Relaxed structures from a DFT study of gaseous V(OMe)4; name: tetramethoxovanadium

They can include metastable forms and fragments. An ion may have rearranged or come apart. Learned potentials proposed many of the starting structures.

The neutral form of V(OMe)4 (4 C, 12 H, 4 O and 1 V atoms, doublet), relaxed in ωB97X-D3(BJ):
21
pbc="F F F"
V -0.01 -0.004 -0.007
C 0.35 -1.255 -2.516
O 0.433 -0.088 -1.721
H -0.688 -1.418 -2.857
H 0.683 -2.147 -1.957
H 0.995 -1.133 -3.402
C 0.265 -1.765 2.184
O 0.659 -1.386 0.879
H -0.831 -1.712 2.304
H 0.736 -1.107 2.936
H 0.591 -2.801 2.37
C -2.598 1.108 -0.228
O -1.78 -0.002 0.09
H -3.59 0.966 0.232
H -2.164 2.05 0.152
H -2.727 1.192 -1.322
C 1.986 1.913 0.563
O 0.655 1.465 0.729
H 2.671 1.34 1.212
H 2.318 1.807 -0.485
H 2.045 2.978 0.845

The cation of V(OMe)4 (4 C, 12 H, 4 O and 1 V atoms, charge +1, singlet), relaxed in ωB97X-D3(BJ):
21
pbc="F F F"
V -0.002 -0.004 0.002
C 1.931 0.615 -2.122
O 1.249 0.735 -0.867
H 2.996 0.437 -1.916
H 1.509 -0.223 -2.697
H 1.806 1.56 -2.668
C 1.885 -1.056 1.992
O 0.647 -0.894 1.288
H 2.186 -2.11 1.911
H 2.651 -0.4 1.553
H 1.716 -0.792 3.046
C -1.692 1.574 1.819
O -1.036 1.193 0.602
H -1.346 2.581 2.091
H -1.448 0.853 2.614
H -2.775 1.585 1.634
C -2.124 -1.131 -1.691
O -0.864 -1.049 -1.011
H -1.926 -1.221 -2.768
H -2.647 -2.026 -1.328
H -2.717 -0.227 -1.486

The anion of V(OMe)4 (4 C, 12 H, 4 O and 1 V atoms, charge -1, triplet), relaxed in ωB97X-D3(BJ):
21
pbc="F F F"
V -0.023 0.006 0.006
C 0.674 -0.975 -2.601
O 0.897 0.007 -1.642
H -0.333 -0.893 -3.07
H 0.751 -2.002 -2.182
H 1.418 -0.901 -3.423
C -0.339 -2.059 1.975
O 0.216 -1.715 0.747
H -1.439 -1.897 2.004
H 0.094 -1.477 2.819
H -0.162 -3.132 2.202
C -2.393 1.495 -0.623
O -1.882 0.302 -0.121
H -3.501 1.515 -0.542
H -2.009 2.384 -0.077
H -2.147 1.646 -1.698
C 2.065 1.538 1.248
O 0.696 1.418 1.03
H 2.463 0.74 1.914
H 2.65 1.49 0.304
H 2.304 2.51 1.732
